Relaxed surfaces of Hf5W3O19 (P-1)

Miller indices refer to the conventional cell with roughly a = 23.9 Å, b = 5.1 Å, c = 5.3 Å, alpha = 90.0°, beta = 97.6°, gamma = 95.2°. A slab's termination, or an adsorbate's site, needn't be the most stable one. Unless it was free, the lattice is the bulk crystal's, which may come from another functional.

A (100) slab with H2O added as an adsorbate (2 H, 10 Hf, 39 O and 6 W atoms), relaxed in r2SCAN with the first 15 atoms held:
57
Lattice="5.1162 0 0 -0.0444 5.3673 0 0 0 38.6366" pbc="T T F"
O 3.223 2.14 5.946
O 1.405 0.776 7.423
O 1.415 3.497 7.476
W 2.797 2.064 7.574
O 4.053 0.761 8.102
O 3.996 3.524 8.163
W 0.27 4.762 8.152
O 0.878 4.826 9.774
O 2.228 2.013 9.898
O 3.821 0.176 11.224
O 4.405 2.799 11.205
W 2.957 1.701 11.501
Hf 0.465 4.338 11.76
O 1.357 0.775 12.492
O 2.069 3.352 12.532
O 3.772 1.701 13.461
O 4.674 4.404 13.514
Hf 0.215 0.868 14.388
Hf 3.102 3.487 14.393
O 1.617 2.15 15.272
O 1.715 4.83 15.26
O 4.239 2.382 15.814
O 4.218 5.078 15.84
Hf 2.778 0.947 16.676
Hf 0.581 3.648 16.68
O 2.031 2.667 17.726
O 1.295 5.351 17.736
O 3.883 1.012 18.405
O 4.576 3.699 18.401
Hf 0.217 0.04 19.456
Hf 3.137 2.726 19.456
O 1.677 1.301 20.323
O 1.661 3.98 20.296
O 4.299 1.528 20.858
O 4.16 4.21 20.874
Hf 2.802 0.165 21.74
Hf 0.576 2.831 21.741
O 1.199 4.64 22.643
O 2.171 1.99 22.651
O 3.848 0.313 23.596
O 4.572 2.891 23.617
W 2.938 1.97 24.543
Hf 0.258 4.663 24.453
O 2.114 3.498 24.85
O 1.526 0.89 24.892
O 3.723 1.704 26.205
O 5.033 4.277 26.382
O 1.899 0.396 27.62
O 1.923 3.1 27.676
W 3.15 1.897 28.12
W 0.556 4.6 28.07
O 4.443 0.39 28.535
O 4.472 3.012 28.569
O 2.485 1.635 29.868
O 1.235 4.397 29.87
H 2.109 0.772 30.135
H 1.562 3.556 30.221

A (100) slab with H2O added as an adsorbate (2 H, 10 Hf, 39 O and 6 W atoms), relaxed in r2SCAN with the first 15 atoms held:
57
Lattice="5.1162 0 0 -0.0444 5.3673 0 0 0 38.6366" pbc="T T F"
O 3.223 2.14 5.946
O 1.405 0.776 7.423
O 1.415 3.497 7.476
W 2.797 2.064 7.574
O 4.053 0.761 8.102
O 3.996 3.524 8.163
W 0.27 4.762 8.152
O 0.878 4.826 9.774
O 2.228 2.013 9.898
O 3.821 0.176 11.224
O 4.405 2.799 11.205
W 2.957 1.701 11.501
Hf 0.465 4.338 11.76
O 1.357 0.775 12.492
O 2.069 3.352 12.532
O 3.771 1.704 13.462
O 4.674 4.407 13.515
Hf 0.216 0.873 14.389
Hf 3.1 3.491 14.393
O 1.616 2.156 15.273
O 1.716 4.837 15.261
O 4.238 2.39 15.815
O 4.218 5.087 15.841
Hf 2.779 0.956 16.68
Hf 0.579 3.657 16.681
O 2.031 2.68 17.726
O 1.293 5.362 17.737
O 3.879 1.026 18.411
O 4.573 3.713 18.402
Hf 0.214 0.051 19.458
Hf 3.132 2.748 19.457
O 1.673 1.317 20.324
O 1.651 3.99 20.298
O 4.295 1.549 20.863
O 4.151 4.235 20.877
Hf 2.806 0.207 21.744
Hf 0.577 2.839 21.748
O 1.191 4.666 22.629
O 2.147 2.006 22.67
O 3.841 0.35 23.601
O 4.555 2.926 23.639
Hf 0.272 4.726 24.397
W 2.947 2.005 24.612
O 1.51 0.909 24.92
O 2.093 3.529 24.894
O 3.691 1.702 26.231
O 4.999 4.271 26.37
O 1.932 0.238 27.792
O 1.879 2.973 27.868
W 0.536 4.383 27.998
W 3.141 1.708 28.404
O 4.488 0.271 28.595
O 4.495 2.951 28.667
O 2.567 1.576 30.032
O 1.231 4.371 30.172
H 1.741 3.581 30.412
H 1.764 5.164 30.375

A (100) slab with NH3 added as an adsorbate (3 H, 10 Hf, 1 N, 38 O and 6 W atoms), relaxed in r2SCAN with the first 15 atoms held:
58
Lattice="5.1162 0 0 -0.0444 5.3673 0 0 0 38.6366" pbc="T T F"
O 3.223 2.14 5.946
O 1.405 0.776 7.423
O 1.415 3.497 7.476
W 2.797 2.064 7.574
O 4.053 0.761 8.102
O 3.996 3.524 8.163
W 0.27 4.762 8.152
O 0.878 4.826 9.774
O 2.228 2.013 9.898
O 3.821 0.176 11.224
O 4.405 2.799 11.205
W 2.957 1.701 11.501
Hf 0.465 4.338 11.76
O 1.357 0.775 12.492
O 2.069 3.352 12.532
O 3.772 1.705 13.462
O 4.675 4.408 13.515
Hf 0.217 0.875 14.388
Hf 3.1 3.493 14.392
O 1.617 2.159 15.273
O 1.718 4.84 15.26
O 4.239 2.396 15.814
O 4.22 5.093 15.842
Hf 2.781 0.962 16.68
Hf 0.581 3.663 16.68
O 1.337 0.003 17.735
O 2.036 2.689 17.724
O 3.879 1.031 18.411
O 4.578 3.718 18.402
Hf 0.218 0.06 19.457
Hf 3.135 2.757 19.457
O 1.676 1.326 20.323
O 1.655 4 20.296
O 4.298 1.56 20.862
O 4.155 4.245 20.876
Hf 2.807 0.215 21.74
Hf 0.58 2.849 21.749
O 1.197 4.675 22.631
O 2.152 2.015 22.67
O 3.845 0.362 23.598
O 4.562 2.937 23.634
Hf 0.267 4.733 24.398
W 2.951 2.01 24.61
O 1.518 0.919 24.924
O 2.107 3.538 24.891
O 3.716 1.7 26.226
O 5.004 4.274 26.355
O 2.008 0.205 27.766
O 1.894 2.914 27.805
W 0.702 4.266 27.932
W 3.313 1.591 28.395
O 4.593 0.295 28.592
O 4.481 3.001 28.636
O 2.636 1.568 29.994
N 1.218 4.292 30.163
H 1.762 3.461 30.396
H 1.739 5.141 30.388
H 0.364 4.281 30.707

A (100) slab (10 Hf, 38 O and 6 W atoms), relaxed in r2SCAN with the first 15 atoms held:
54
Lattice="5.1162 0 0 -0.0444 5.3673 0 0 0 38.6366" pbc="T T F"
O 3.223 2.14 5.946
O 1.405 0.776 7.423
O 1.415 3.497 7.476
W 2.797 2.064 7.574
O 4.053 0.761 8.102
O 3.996 3.524 8.163
W 0.27 4.762 8.152
O 0.878 4.826 9.774
O 2.228 2.013 9.898
O 3.821 0.176 11.224
O 4.405 2.799 11.205
W 2.957 1.701 11.501
Hf 0.465 4.338 11.76
O 1.357 0.775 12.492
O 2.069 3.352 12.532
O 3.771 1.704 13.462
O 4.675 4.407 13.515
Hf 0.217 0.874 14.388
Hf 3.1 3.492 14.392
O 1.616 2.158 15.272
O 1.717 4.838 15.259
O 4.239 2.392 15.813
O 4.219 5.089 15.841
Hf 2.781 0.958 16.68
Hf 0.58 3.659 16.678
O 2.034 2.684 17.723
O 1.293 5.365 17.735
O 3.879 1.028 18.411
O 4.575 3.714 18.4
Hf 0.217 0.053 19.456
Hf 3.132 2.754 19.455
O 1.674 1.32 20.32
O 1.649 3.99 20.294
O 4.297 1.555 20.862
O 4.152 4.242 20.875
Hf 2.812 0.22 21.741
Hf 0.579 2.839 21.749
O 1.195 4.672 22.621
O 2.142 2.008 22.672
O 3.844 0.36 23.6
O 4.557 2.937 23.641
Hf 0.286 4.744 24.374
W 2.956 2.011 24.633
O 1.508 0.913 24.93
O 2.095 3.536 24.912
O 3.688 1.696 26.235
O 4.993 4.25 26.358
O 1.917 0.189 27.971
O 1.865 2.951 28.03
W 0.485 4.315 27.981
W 3.119 1.646 28.558
O 4.497 0.208 28.655
O 4.515 2.929 28.708
O 2.695 1.572 30.187
